Relaxed structures: Im-3m Na(100) on Im-3m V(100)

1 cell of Na(100) on 2 of V(100), with [010] along [01-1]; the film is strained by +0.7% and +0.7% in the plane and −0.4% along its normal. The learned potential PET-MAD placed the film on the substrate, for up to three pairs of terminations. DFT then relaxed up to 6 Å on each side of the interface, with the rest of the substrate held and the rest of the film rigid, and the same atoms of each slab alone.

The interface (Na6V16), relaxed in r2SCAN+rVV10:
22
Lattice="2.9789 2.9789 0 -2.9789 2.9789 0 0 0 35.84" pbc="T T F"
V -1.492 4.461 6.814
V 1.487 4.461 6.814
V -0.001 2.973 8.15
V -0.001 5.952 8.15
V -1.49 4.466 9.649
V 1.489 4.466 9.649
V 0 2.977 11.174
V 0 5.956 11.174
V 1.488 1.489 12.607
V 1.488 4.468 12.605
V -0.004 2.981 14.125
V 2.975 2.981 14.125
V 1.483 1.493 15.639
V 1.483 4.472 15.616
V -0.01 2.985 16.901
V 2.969 2.985 16.901
Na 1.479 1.497 19.358
Na 1.479 4.477 20.988
Na 1.479 1.501 23.246
Na -1.5 1.502 25.495
Na 1.467 1.488 27.568
Na 1.467 4.47 29.648

The strained slab of Im-3m Na(100) alone (Na6), relaxed in r2SCAN+rVV10:
6
Lattice="2.9789 2.9789 0 -2.9789 2.9789 0 0 0 24" pbc="T T F"
Na 1.486 1.516 6.572
Na -1.493 1.516 8.695
Na 1.486 1.516 10.853
Na -1.493 1.516 13.042
Na 1.474 1.501 15.115
Na -1.505 1.505 17.195
